Relaxed crystal structures

SrNdGaGeO6 (P21), relaxed in r2SCAN:
{"group": "P2_1", "cell": {"a": 5.449, "b": 5.406, "c": 7.65, "beta": 90.06}, "sites": [["Nd", "2a", 0.7537, 0.014, 0.0002], ["Sr", "2a", 0.7573, 0.9984, 0.4999], ["Ge", "2a", 0.2495, 0.0042, 0.7489], ["Ga", "2a", 0.749, 0.5046, 0.7456], ["O", "2a", 0.8034, 0.5002, 0.0033], ["O", "2a", 0.703, 0.5052, 0.493], ["O", "2a", 0.4859, 0.2577, 0.7884], ["O", "2a", 0.5033, 0.7675, 0.7885], ["O", "2a", 0.0164, 0.7471, 0.7368], ["O", "2a", 0.9951, 0.2388, 0.737]]}

SrNdGaGeO6 (P-1), relaxed in r2SCAN:
{"group": "P-1", "cell": {"a": 5.413, "b": 5.417, "c": 7.691, "alpha": 90.38, "beta": 90.3, "gamma": 89.6}, "sites": [["Sr", "2i", 0.2481, 0.2485, -0.0032], ["Nd", "2i", 0.2444, 0.2444, 0.4992], ["Ga", "2i", 0.7495, 0.2509, 0.2459], ["Ge", "2i", 0.7498, 0.2492, 0.7508], ["O", "2i", 0.7258, 0.2751, 0.9929], ["O", "2i", 0.7824, 0.2168, 0.5034], ["O", "2i", 0.9776, 0.5331, 0.2632], ["O", "2i", 0.0344, 0.0249, 0.235], ["O", "2i", 0.4706, 0.4812, 0.2879], ["O", "2i", 0.5231, 0.9675, 0.2645]]}

Sr2LaAlGe2O9 (P3m1), relaxed in r2SCAN:
{"group": "P3m1", "cell": {"a": 5.379, "c": 6.585}, "sites": [["Al", "1a", 0, 0, 0], ["Ge", "1c", "2/3", "1/3", 0.3324], ["Ge", "1b", "1/3", "2/3", 0.6765], ["La", "1b", "1/3", "2/3", 0.1678], ["Sr", "1a", 0, 0, 0.5059], ["Sr", "1c", "2/3", "1/3", 0.8344], ["O", "3d", 0.8327, 0.1673, 0.1709], ["O", "3d", 0.4978, 0.5022, 0.4985], ["O", "3d", 0.1693, 0.8307, 0.8396]]}

Sr2LaAlGe2O9 (C2/c), relaxed in r2SCAN:
{"group": "C2/c", "cell": {"a": 12.408, "b": 7.319, "c": 11.159, "beta": 111.55}, "sites": [["Sr", "8f", 0.0811, 0.2284, 0.4981], ["La", "4c", 0.25, 0.25, 0], ["Ge", "8f", 0.1299, 0.4572, 0.2478], ["Al", "4e", 0, 0.8383, 0.25], ["O", "8f", 0.1303, 0.3969, 0.0985], ["O", "8f", 0.2281, 0.4156, 0.4004], ["O", "8f", 0.1166, 0.6975, 0.2453], ["O", "8f", 0.0609, 0.9261, 0.4037], ["O", "4e", 0, 0.3495, 0.25]]}

Sr2LaAlGe2O9 (Cmcm), relaxed in r2SCAN:
{"group": "Cmcm", "cell": {"a": 12.488, "b": 7.126, "c": 10.437}, "sites": [["La", "4a", 0, 0, 0], ["Sr", "8e", 0.3359, 0, 0], ["Al", "4c", 0, 0.6023, 0.25], ["Ge", "8g", 0.1315, 0.2085, 0.25], ["O", "4c", 0, 0.0996, 0.25], ["O", "8g", 0.116, 0.4542, 0.25], ["O", "8f", 0, 0.7011, 0.4026], ["O", "16h", 0.1748, 0.1472, 0.4006]]}
